Relaxed structures from a DFT study of O at the coincidence interface of Ru(0001) with Ti-terminated TiN(111)

They can include metastable forms and reference structures, such as a clean host or a free molecule. Learned potentials proposed many of the starting structures, and made any amorphous part.

A periodic cell (N39ORu96Ti52), relaxed in r2SCAN with the first 42 atoms held:
188
Lattice="10.8172 0 0 -5.4086 9.368 0 5.4086 -3.1227 22.3658" pbc="T T T"
N 11.245 -1.65 18.346
N 12.058 1.209 18.323
N 4.123 1.935 18.346
N 9.988 3.342 18.346
N 8.332 -2.351 18.398
N 14.12 -0.964 18.357
N 6.186 -0.238 18.398
N 9.146 0.509 18.357
N 7.038 2.648 18.37
N 2.091 4.081 18.357
N 4.997 4.837 18.37
N 7.913 5.509 18.37
N 0.021 6.216 18.398
Ti 4.906 -1.505 19.528
Ti 7.875 -0.608 19.528
Ti 10.822 0.037 19.503
Ti 2.873 0.724 19.503
Ti 5.772 1.468 19.542
Ti 11.661 2.865 19.503
Ti 6.649 4.332 19.535
Ti 9.567 5.004 19.542
Ti 1.758 5.74 19.528
Ti 4.608 6.523 19.542
Ti 12.869 -2.195 19.551
Ti 8.705 2.208 19.551
Ti 3.782 3.613 19.551
Ru 5.323 3.512 21.736
Ru 8.022 3.593 21.736
Ru 6.603 5.89 21.736
Ru 10.685 -1.152 21.754
Ru 13.416 -1.059 21.762
Ru 3.972 1.2 21.754
Ru 6.758 1.179 21.762
Ru 9.415 1.167 21.762
Ru 12.058 1.209 21.77
Ru 2.526 3.518 21.762
Ru 10.7 3.578 21.754
Ru 3.865 5.813 21.762
Ru 9.325 6.002 21.762
Ru 8.022 -1.197 21.864
Ru 5.342 -1.083 21.864
Ru 1.175 5.907 21.864
Ru 5.277 0.407 1.528
Ru 7.974 0.437 1.527
Ru 3.951 2.763 1.549
Ru 6.638 2.766 1.518
Ru 9.356 2.782 1.549
Ru -0.084 5.107 1.528
Ru 2.612 5.132 1.527
Ru 5.297 5.124 1.518
Ru 8.009 5.105 1.519
Ru -1.459 7.427 1.528
Ru 1.239 7.455 1.5
Ru 3.934 7.482 1.529
Ru 6.637 7.452 1.549
Ru 2.589 0.401 1.581
Ru 10.682 0.445 1.582
Ru 1.265 2.783 1.581
Ru 3.953 -0.374 3.648
Ru 6.641 -0.359 3.64
Ru 9.327 -0.351 3.648
Ru 5.302 1.982 3.638
Ru 7.992 1.994 3.639
Ru -1.463 4.341 3.639
Ru 3.95 4.336 3.64
Ru 6.646 4.332 3.638
Ru 1.251 4.352 3.649
Ru -2.818 6.666 3.64
Ru -0.106 6.672 3.64
Ru 2.588 6.682 3.639
Ru 5.284 6.672 3.639
Ru 1.229 -0.362 3.664
Ru -0.118 2.003 3.663
Ru 2.604 1.986 3.662
Ru 2.593 0.416 5.775
Ru 5.303 0.429 5.804
Ru 7.988 0.441 5.806
Ru 10.687 0.433 5.775
Ru 1.246 2.783 5.773
Ru 3.967 2.771 5.802
Ru 6.649 2.78 5.812
Ru 9.336 2.795 5.802
Ru -0.119 5.123 5.804
Ru 2.603 5.116 5.805
Ru 5.298 5.107 5.813
Ru 7.989 5.113 5.813
Ru -1.473 7.442 5.806
Ru 3.935 7.448 5.805
Ru 6.631 7.433 5.802
Ru 1.237 7.456 5.813
Ru 3.946 -0.367 7.897
Ru 12.028 -0.37 7.853
Ru 6.653 -0.346 7.935
Ru 9.333 -0.349 7.899
Ru 2.614 1.979 7.851
Ru 5.317 1.984 7.928
Ru 8.013 2.014 7.928
Ru 10.696 2.02 7.852
Ru 1.247 4.346 7.897
Ru 3.951 4.306 7.927
Ru 9.342 4.359 7.928
Ru -0.125 6.681 7.933
Ru 2.587 6.664 7.934
Ru 5.272 6.657 7.929
Ru 7.967 6.679 7.929
Ru 6.645 4.333 7.96
Ru 2.62 0.366 9.892
Ru 10.624 0.434 9.895
Ru 1.273 2.835 9.892
Ru 5.277 0.349 10.069
Ru 8.022 0.449 10.068
Ru 3.964 2.671 10.073
Ru 6.682 2.774 10.097
Ru 9.423 2.846 10.075
Ru -0.04 5.143 10.07
Ru 2.589 5.079 10.068
Ru 5.273 5.077 10.095
Ru 7.974 5.148 10.095
Ru -1.501 7.471 10.069
Ru 1.235 7.457 10.055
Ru 3.874 7.508 10.071
Ru 6.543 7.484 10.076
O 1.241 1.208 11.403
Ti 5.016 -1.431 12.33
Ti 7.888 -0.741 12.33
Ti 10.816 -0.101 12.301
Ti 2.998 0.783 12.299
Ti 5.838 1.487 12.287
Ti 8.69 2.144 12.304
Ti 0.736 2.941 12.301
Ti 3.742 3.66 12.304
Ti 6.652 4.331 12.298
Ti 9.521 5.048 12.288
Ti 1.642 5.796 12.33
Ti 4.598 6.458 12.288
Ti 7.525 7.189 12.304
N 9.555 -1.219 13.496
N 12.515 -0.478 13.465
N 4.596 0.253 13.495
N 7.463 0.944 13.492
N 10.373 1.655 13.464
N 2.474 2.445 13.465
N 5.392 3.15 13.47
N 8.302 3.83 13.47
N 0.392 4.59 13.496
N 3.312 5.321 13.492
N 6.258 6.011 13.47
N -1.64 6.727 13.493
N 1.242 7.454 13.514
Ti 11.226 -1.684 14.682
Ti 3.335 -0.96 14.68
Ti 6.223 -0.234 14.685
Ti 9.135 0.48 14.681
Ti 12.059 1.208 14.672
Ti 4.162 1.933 14.681
Ti 7.051 2.641 14.68
Ti 9.971 3.375 14.681
Ti 2.073 4.105 14.681
Ti 4.986 4.828 14.681
Ti 7.912 5.524 14.68
Ti 0 6.242 14.685
Ti 2.911 6.984 14.686
N 12.9 -2.159 15.913
N 4.987 -1.437 15.94
N 7.895 -0.713 15.94
N 10.812 0.004 15.905
N 2.908 0.73 15.905
N 5.811 1.452 15.929
N 8.721 2.163 15.912
N 11.64 2.891 15.905
N 3.737 3.62 15.913
N 6.65 4.331 15.921
N 9.563 5.045 15.929
N 1.659 5.775 15.941
N 4.576 6.497 15.93
Ti 6.65 -1.914 17.198
Ti 9.565 -1.187 17.169
Ti 12.484 -0.471 17.155
Ti 4.561 0.248 17.169
Ti 7.469 0.971 17.165
Ti 10.39 1.679 17.155
Ti 2.483 2.418 17.156
Ti 5.385 3.139 17.16
Ti 8.315 3.831 17.159
Ti 0.413 4.565 17.17
Ti 3.331 5.302 17.166
Ti 6.251 6.023 17.16
Ti 9.151 6.72 17.166

A periodic cell (N39ORu96Ti52), relaxed in r2SCAN with the first 42 atoms held:
188
Lattice="10.8172 0 0 -5.4086 9.368 0 5.4086 -3.1227 22.3658" pbc="T T T"
N 11.245 -1.65 18.346
N 12.058 1.209 18.323
N 4.123 1.935 18.346
N 9.988 3.342 18.346
N 8.332 -2.351 18.398
N 14.12 -0.964 18.357
N 6.186 -0.238 18.398
N 9.146 0.509 18.357
N 7.038 2.648 18.37
N 2.091 4.081 18.357
N 4.997 4.837 18.37
N 7.913 5.509 18.37
N 0.021 6.216 18.398
Ti 4.906 -1.505 19.528
Ti 7.875 -0.608 19.528
Ti 10.822 0.037 19.503
Ti 2.873 0.724 19.503
Ti 5.772 1.468 19.542
Ti 11.661 2.865 19.503
Ti 6.649 4.332 19.535
Ti 9.567 5.004 19.542
Ti 1.758 5.74 19.528
Ti 4.608 6.523 19.542
Ti 12.869 -2.195 19.551
Ti 8.705 2.208 19.551
Ti 3.782 3.613 19.551
Ru 5.323 3.512 21.736
Ru 8.022 3.593 21.736
Ru 6.603 5.89 21.736
Ru 10.685 -1.152 21.754
Ru 13.416 -1.059 21.762
Ru 3.972 1.2 21.754
Ru 6.758 1.179 21.762
Ru 9.415 1.167 21.762
Ru 12.058 1.209 21.77
Ru 2.526 3.518 21.762
Ru 10.7 3.578 21.754
Ru 3.865 5.813 21.762
Ru 9.325 6.002 21.762
Ru 8.022 -1.197 21.864
Ru 5.342 -1.083 21.864
Ru 1.175 5.907 21.864
Ru 5.265 0.399 1.528
Ru 7.963 0.429 1.529
Ru 3.941 2.755 1.547
Ru 6.627 2.759 1.518
Ru 9.347 2.775 1.546
Ru -0.094 5.1 1.527
Ru 2.602 5.124 1.528
Ru 5.287 5.117 1.518
Ru 7.998 5.098 1.52
Ru -1.47 7.42 1.527
Ru 1.229 7.447 1.5
Ru 6.626 7.446 1.546
Ru 3.923 7.474 1.531
Ru 2.577 0.394 1.581
Ru 10.672 0.438 1.582
Ru 1.255 2.775 1.582
Ru 3.93 -0.385 3.648
Ru 6.618 -0.372 3.64
Ru 9.309 -0.362 3.642
Ru 5.281 1.966 3.639
Ru 7.971 1.981 3.636
Ru -1.48 4.33 3.639
Ru 1.232 4.335 3.649
Ru 3.93 4.321 3.637
Ru 6.626 4.319 3.638
Ru -2.837 6.653 3.639
Ru -0.128 6.658 3.638
Ru 2.568 6.665 3.637
Ru 5.264 6.658 3.64
Ru 1.211 -0.375 3.665
Ru -0.136 1.989 3.664
Ru 2.583 1.972 3.665
Ru 2.56 0.398 5.787
Ru 5.261 0.409 5.811
Ru 7.954 0.42 5.798
Ru 10.659 0.411 5.777
Ru 3.931 2.748 5.806
Ru 1.218 2.758 5.783
Ru 6.617 2.76 5.808
Ru 9.313 2.775 5.788
Ru -0.147 5.1 5.81
Ru 2.572 5.089 5.809
Ru 5.264 5.085 5.811
Ru 7.961 5.098 5.81
Ru -1.505 7.428 5.812
Ru 1.203 7.428 5.793
Ru 3.904 7.42 5.799
Ru 6.602 7.419 5.795
Ru 3.889 -0.38 7.916
Ru 6.594 -0.382 7.914
Ru 9.29 -0.388 7.866
Ru 11.993 -0.392 7.874
Ru 2.569 1.949 7.882
Ru 5.281 1.964 7.927
Ru 7.973 1.996 7.912
Ru 10.667 1.995 7.862
Ru 1.212 4.304 7.906
Ru 3.913 4.28 7.928
Ru 9.304 4.339 7.916
Ru 2.539 6.631 7.92
Ru 5.24 6.63 7.923
Ru -0.163 6.659 7.928
Ru 7.93 6.662 7.927
Ru 6.611 4.314 7.951
Ru 10.63 0.437 9.897
Ru 2.466 0.356 9.98
Ru 7.88 0.408 9.974
Ru 1.238 2.718 9.966
Ru 9.401 2.877 10.025
Ru 3.833 7.402 10.025
Ru 5.246 0.335 10.053
Ru 3.924 2.636 10.069
Ru 6.651 2.763 10.088
Ru 2.544 5.041 10.072
Ru 5.235 5.046 10.089
Ru -0.09 5.123 10.056
Ru 7.938 5.136 10.095
Ru -1.528 7.447 10.075
Ru 1.188 7.437 10.051
Ru 6.495 7.456 10.072
O 9.239 0.518 11.502
Ti 5.035 -1.418 12.329
Ti 7.936 -0.764 12.322
Ti 10.915 -0.123 12.322
Ti 3.003 0.803 12.31
Ti 5.845 1.497 12.292
Ti 8.671 2.205 12.287
Ti 0.761 2.952 12.329
Ti 3.752 3.668 12.291
Ti 6.657 4.349 12.306
Ti 9.526 5.066 12.29
Ti 1.665 5.817 12.325
Ti 4.616 6.46 12.292
Ti 7.545 7.206 12.295
N 2.484 2.456 13.442
N 9.601 -1.21 13.508
N 12.562 -0.462 13.473
N 4.609 0.262 13.484
N 7.48 0.957 13.493
N 10.409 1.684 13.473
N 5.398 3.161 13.467
N 8.314 3.864 13.493
N 0.403 4.604 13.483
N 3.327 5.328 13.49
N 6.279 6.021 13.473
N -1.626 6.74 13.494
N 1.256 7.461 13.52
Ti 11.27 -1.677 14.691
Ti 3.345 -0.944 14.674
Ti 6.242 -0.232 14.683
Ti 9.169 0.505 14.694
Ti 12.092 1.223 14.66
Ti 4.165 1.948 14.674
Ti 7.059 2.659 14.685
Ti 9.983 3.388 14.694
Ti 2.087 4.108 14.67
Ti 4.996 4.835 14.681
Ti 7.926 5.533 14.684
Ti 0.019 6.256 14.683
Ti 2.919 6.987 14.694
N 12.915 -2.15 15.924
N 5.002 -1.433 15.942
N 7.903 -0.705 15.937
N 10.828 0.013 15.906
N 2.92 0.739 15.907
N 5.817 1.458 15.923
N 8.729 2.173 15.916
N 11.649 2.895 15.901
N 3.744 3.627 15.915
N 6.656 4.339 15.925
N 9.573 5.052 15.931
N 1.67 5.781 15.941
N 4.588 6.505 15.927
Ti 6.656 -1.909 17.201
Ti 9.566 -1.185 17.171
Ti 12.487 -0.466 17.155
Ti 4.568 0.251 17.169
Ti 7.475 0.973 17.163
Ti 10.396 1.681 17.157
Ti 2.487 2.423 17.156
Ti 5.39 3.141 17.16
Ti 8.318 3.832 17.158
Ti 0.419 4.572 17.171
Ti 3.334 5.305 17.167
Ti 6.253 6.024 17.161
Ti 9.155 6.723 17.164

A periodic cell (N39ORu96Ti52), relaxed in r2SCAN with the first 42 atoms held:
188
Lattice="10.8172 0 0 -5.4086 9.368 0 5.4086 -3.1227 22.3658" pbc="T T T"
N 11.245 -1.65 18.346
N 12.058 1.209 18.323
N 4.123 1.935 18.346
N 9.988 3.342 18.346
N 8.332 -2.351 18.398
N 14.12 -0.964 18.357
N 6.186 -0.238 18.398
N 9.146 0.509 18.357
N 7.038 2.648 18.37
N 2.091 4.081 18.357
N 4.997 4.837 18.37
N 7.913 5.509 18.37
N 0.021 6.216 18.398
Ti 4.906 -1.505 19.528
Ti 7.875 -0.608 19.528
Ti 10.822 0.037 19.503
Ti 2.873 0.724 19.503
Ti 5.772 1.468 19.542
Ti 11.661 2.865 19.503
Ti 6.649 4.332 19.535
Ti 9.567 5.004 19.542
Ti 1.758 5.74 19.528
Ti 4.608 6.523 19.542
Ti 12.869 -2.195 19.551
Ti 8.705 2.208 19.551
Ti 3.782 3.613 19.551
Ru 5.323 3.512 21.736
Ru 8.022 3.593 21.736
Ru 6.603 5.89 21.736
Ru 10.685 -1.152 21.754
Ru 13.416 -1.059 21.762
Ru 3.972 1.2 21.754
Ru 6.758 1.179 21.762
Ru 9.415 1.167 21.762
Ru 12.058 1.209 21.77
Ru 2.526 3.518 21.762
Ru 10.7 3.578 21.754
Ru 3.865 5.813 21.762
Ru 9.325 6.002 21.762
Ru 8.022 -1.197 21.864
Ru 5.342 -1.083 21.864
Ru 1.175 5.907 21.864
Ru 5.264 0.413 1.531
Ru 7.963 0.443 1.529
Ru 3.939 2.769 1.546
Ru 6.627 2.772 1.518
Ru 9.345 2.788 1.546
Ru -0.096 5.113 1.529
Ru 2.601 5.138 1.528
Ru 5.285 5.131 1.518
Ru 7.998 5.11 1.52
Ru -1.472 7.432 1.528
Ru 1.228 7.46 1.505
Ru 3.923 7.488 1.53
Ru 6.624 7.459 1.548
Ru 2.575 0.405 1.582
Ru 10.67 0.451 1.582
Ru 1.253 2.788 1.582
Ru 3.925 -0.361 3.648
Ru 6.62 -0.348 3.631
Ru 9.308 -0.337 3.649
Ru 5.277 1.991 3.638
Ru 7.973 2.005 3.637
Ru 3.926 4.346 3.642
Ru 6.624 4.343 3.636
Ru -1.481 4.351 3.644
Ru 1.23 4.361 3.649
Ru -2.842 6.675 3.639
Ru -0.126 6.681 3.64
Ru 2.566 6.69 3.641
Ru 5.261 6.684 3.641
Ru 1.204 -0.349 3.669
Ru -0.14 2.011 3.666
Ru 2.581 1.996 3.664
Ru 2.552 0.432 5.786
Ru 5.258 0.444 5.806
Ru 10.652 0.448 5.793
Ru 7.959 0.459 5.805
Ru 1.21 2.797 5.781
Ru 3.927 2.786 5.801
Ru 6.62 2.796 5.795
Ru 9.308 2.806 5.805
Ru -0.149 5.14 5.814
Ru 2.567 5.134 5.812
Ru 5.264 5.125 5.812
Ru 7.955 5.131 5.809
Ru -1.509 7.457 5.791
Ru 1.202 7.468 5.81
Ru 3.903 7.47 5.806
Ru 6.597 7.454 5.806
Ru 3.87 -0.348 7.899
Ru 6.606 -0.329 7.899
Ru 9.291 -0.323 7.917
Ru 11.975 -0.345 7.881
Ru 2.558 1.996 7.863
Ru 5.267 2.011 7.915
Ru 7.971 2.036 7.932
Ru 10.663 2.038 7.873
Ru 3.907 4.33 7.92
Ru 1.206 4.357 7.899
Ru 6.603 4.353 7.943
Ru 9.302 4.38 7.928
Ru -0.166 6.703 7.941
Ru 2.54 6.685 7.945
Ru 5.232 6.676 7.926
Ru 7.924 6.698 7.918
Ru 1.241 2.792 9.943
Ru 2.479 0.416 9.964
Ru 5.101 0.469 9.976
Ru 8.012 0.511 10.032
Ru 10.597 0.526 9.985
Ru 3.902 2.695 10.047
Ru 6.628 2.803 10.089
Ru 9.377 2.862 10.065
Ru 2.54 5.118 10.064
Ru 5.226 5.092 10.092
Ru -0.092 5.168 10.066
Ru 7.919 5.176 10.09
Ru 1.189 7.405 10.053
Ru -1.573 7.475 10.071
Ru 3.848 7.523 10.078
Ru 6.493 7.501 10.076
O 6.394 -0.295 11.315
Ti 5.023 -1.47 12.318
Ti 10.87 -0.105 12.307
Ti 3.009 0.784 12.31
Ti 5.856 1.498 12.294
Ti 8.727 2.128 12.307
Ti 0.75 2.91 12.303
Ti 3.761 3.659 12.296
Ti 6.673 4.328 12.301
Ti 9.531 5.044 12.282
Ti 1.655 5.778 12.342
Ti 4.619 6.447 12.286
Ti 7.539 7.189 12.293
Ti 7.985 -0.784 12.398
N 12.546 -0.478 13.446
N 10.405 1.638 13.444
N 2.484 2.437 13.43
N 9.621 -1.226 13.515
N 4.62 0.239 13.474
N 7.492 0.935 13.504
N 5.41 3.146 13.469
N 8.317 3.818 13.469
N 0.403 4.569 13.477
N 3.332 5.31 13.495
N 6.278 6.006 13.469
N -1.634 6.712 13.497
N 1.268 7.444 13.519
Ti 12.082 1.204 14.637
Ti 11.254 -1.684 14.682
Ti 3.344 -0.963 14.671
Ti 6.246 -0.244 14.708
Ti 9.182 0.486 14.692
Ti 4.16 1.939 14.677
Ti 7.067 2.642 14.691
Ti 9.989 3.355 14.672
Ti 2.084 4.084 14.666
Ti 5.004 4.812 14.678
Ti 7.931 5.517 14.68
Ti 0.016 6.229 14.693
Ti 2.941 6.964 14.706
N 12.918 -2.166 15.918
N 4.996 -1.445 15.938
N 7.91 -0.718 15.943
N 10.833 0.002 15.907
N 2.918 0.727 15.898
N 5.817 1.449 15.924
N 8.732 2.159 15.914
N 11.651 2.883 15.9
N 3.744 3.616 15.913
N 6.659 4.327 15.921
N 9.575 5.035 15.926
N 1.67 5.769 15.937
N 4.596 6.492 15.933
Ti 6.653 -1.916 17.203
Ti 9.566 -1.189 17.174
Ti 12.49 -0.472 17.151
Ti 4.568 0.245 17.168
Ti 7.475 0.967 17.169
Ti 10.396 1.678 17.153
Ti 2.488 2.415 17.152
Ti 5.392 3.133 17.157
Ti 8.32 3.83 17.155
Ti 0.418 4.566 17.17
Ti 3.333 5.298 17.162
Ti 6.254 6.019 17.161
Ti 9.157 6.721 17.165

A periodic cell (N39ORu96Ti52), relaxed in r2SCAN with the first 42 atoms held:
188
Lattice="10.8172 0 0 -5.4086 9.368 0 5.4086 -3.1227 22.3658" pbc="T T T"
N 11.245 -1.65 18.346
N 12.058 1.209 18.323
N 4.123 1.935 18.346
N 9.988 3.342 18.346
N 8.332 -2.351 18.398
N 14.12 -0.964 18.357
N 6.186 -0.238 18.398
N 9.146 0.509 18.357
N 7.038 2.648 18.37
N 2.091 4.081 18.357
N 4.997 4.837 18.37
N 7.913 5.509 18.37
N 0.021 6.216 18.398
Ti 4.906 -1.505 19.528
Ti 7.875 -0.608 19.528
Ti 10.822 0.037 19.503
Ti 2.873 0.724 19.503
Ti 5.772 1.468 19.542
Ti 11.661 2.865 19.503
Ti 6.649 4.332 19.535
Ti 9.567 5.004 19.542
Ti 1.758 5.74 19.528
Ti 4.608 6.523 19.542
Ti 12.869 -2.195 19.551
Ti 8.705 2.208 19.551
Ti 3.782 3.613 19.551
Ru 5.323 3.512 21.736
Ru 8.022 3.593 21.736
Ru 6.603 5.89 21.736
Ru 10.685 -1.152 21.754
Ru 13.416 -1.059 21.762
Ru 3.972 1.2 21.754
Ru 6.758 1.179 21.762
Ru 9.415 1.167 21.762
Ru 12.058 1.209 21.77
Ru 2.526 3.518 21.762
Ru 10.7 3.578 21.754
Ru 3.865 5.813 21.762
Ru 9.325 6.002 21.762
Ru 8.022 -1.197 21.864
Ru 5.342 -1.083 21.864
Ru 1.175 5.907 21.864
Ru 5.284 0.405 1.527
Ru 7.982 0.435 1.525
Ru 3.957 2.761 1.544
Ru 6.644 2.765 1.513
Ru 9.364 2.781 1.546
Ru -0.075 5.107 1.525
Ru 2.618 5.132 1.524
Ru 5.305 5.125 1.517
Ru 8.018 5.106 1.516
Ru -1.45 7.426 1.525
Ru 1.247 7.453 1.499
Ru 3.942 7.481 1.527
Ru 6.644 7.453 1.544
Ru 2.596 0.399 1.577
Ru 10.69 0.446 1.579
Ru 1.273 2.782 1.579
Ru 3.963 -0.376 3.644
Ru 6.655 -0.363 3.631
Ru 9.346 -0.352 3.643
Ru 5.315 1.977 3.634
Ru 8.007 1.991 3.633
Ru -1.444 4.343 3.632
Ru 1.266 4.348 3.646
Ru 3.961 4.335 3.628
Ru 6.661 4.331 3.63
Ru -2.803 6.667 3.635
Ru -0.091 6.67 3.639
Ru 2.602 6.679 3.637
Ru 5.297 6.674 3.637
Ru 1.244 -0.362 3.664
Ru -0.1 2 3.661
Ru 2.616 1.983 3.662
Ru 2.613 0.414 5.78
Ru 5.323 0.415 5.8
Ru 8.012 0.428 5.797
Ru 10.713 0.43 5.78
Ru 1.27 2.778 5.782
Ru 3.978 2.771 5.791
Ru 6.67 2.774 5.791
Ru 9.37 2.795 5.788
Ru -0.093 5.117 5.81
Ru 2.621 5.11 5.806
Ru 5.309 5.105 5.796
Ru 8.018 5.112 5.796
Ru -1.451 7.443 5.806
Ru 3.956 7.449 5.808
Ru 6.654 7.438 5.795
Ru 1.26 7.452 5.811
Ru 3.966 -0.367 7.9
Ru 6.677 -0.352 7.931
Ru 12.056 -0.368 7.874
Ru 9.373 -0.346 7.895
Ru 2.641 1.968 7.864
Ru 5.302 1.95 7.881
Ru 8.076 1.985 7.876
Ru 10.734 2.014 7.861
Ru 1.274 4.33 7.909
Ru 3.975 4.302 7.921
Ru 6.669 4.378 7.902
Ru 9.369 4.356 7.921
Ru -0.097 6.676 7.933
Ru 2.615 6.657 7.935
Ru 5.301 6.65 7.913
Ru 7.994 6.678 7.912
Ru 6.713 2.762 9.806
Ru 2.579 0.378 9.957
Ru 8.079 0.414 10.037
Ru 10.716 0.493 9.959
Ru 1.338 2.751 9.96
Ru 1.267 7.447 10.05
Ru 5.304 0.336 10.09
Ru 3.999 2.662 10.063
Ru 9.501 2.837 10.057
Ru -0.026 5.141 10.065
Ru 2.621 5.085 10.072
Ru 5.295 5.079 10.091
Ru 8.002 5.168 10.075
Ru -1.473 7.449 10.067
Ru 3.912 7.486 10.057
Ru 6.568 7.476 10.062
O 7.009 2.678 11.702
Ti 5.013 -1.438 12.331
Ti 7.875 -0.735 12.329
Ti 10.824 -0.099 12.304
Ti 2.964 0.791 12.312
Ti 5.763 1.414 12.304
Ti 8.75 2.104 12.278
Ti 0.733 2.923 12.309
Ti 3.729 3.654 12.307
Ti 6.629 4.429 12.289
Ti 9.516 5.046 12.297
Ti 1.634 5.795 12.332
Ti 4.578 6.469 12.29
Ti 7.53 7.209 12.302
N 12.509 -0.466 13.446
N 2.458 2.442 13.446
N 9.555 -1.211 13.483
N 4.56 0.239 13.513
N 7.461 0.929 13.53
N 10.395 1.646 13.457
N 5.349 3.166 13.523
N 8.318 3.847 13.518
N 0.392 4.58 13.482
N 3.305 5.324 13.493
N 6.251 6.042 13.492
N -1.646 6.728 13.497
N 1.236 7.45 13.514
Ti 12.055 1.206 14.642
Ti 11.233 -1.669 14.678
Ti 3.324 -0.955 14.674
Ti 6.215 -0.252 14.701
Ti 9.151 0.475 14.682
Ti 4.126 1.939 14.697
Ti 7.047 2.648 14.707
Ti 9.984 3.366 14.69
Ti 2.068 4.097 14.669
Ti 4.97 4.846 14.696
Ti 7.914 5.544 14.702
Ti -0.002 6.241 14.685
Ti 2.902 6.987 14.683
N 12.894 -2.155 15.924
N 4.981 -1.443 15.946
N 7.89 -0.712 15.941
N 10.812 0.011 15.91
N 2.902 0.729 15.912
N 5.801 1.451 15.93
N 8.721 2.162 15.916
N 11.642 2.888 15.907
N 3.731 3.625 15.918
N 6.645 4.336 15.924
N 9.564 5.04 15.928
N 1.658 5.776 15.94
N 4.572 6.508 15.933
Ti 6.65 -1.913 17.203
Ti 9.562 -1.19 17.169
Ti 12.483 -0.47 17.153
Ti 4.564 0.248 17.174
Ti 7.468 0.971 17.167
Ti 10.387 1.68 17.155
Ti 2.477 2.42 17.157
Ti 5.384 3.141 17.164
Ti 8.314 3.832 17.162
Ti 0.411 4.569 17.172
Ti 3.326 5.302 17.167
Ti 6.248 6.02 17.161
Ti 9.152 6.722 17.166
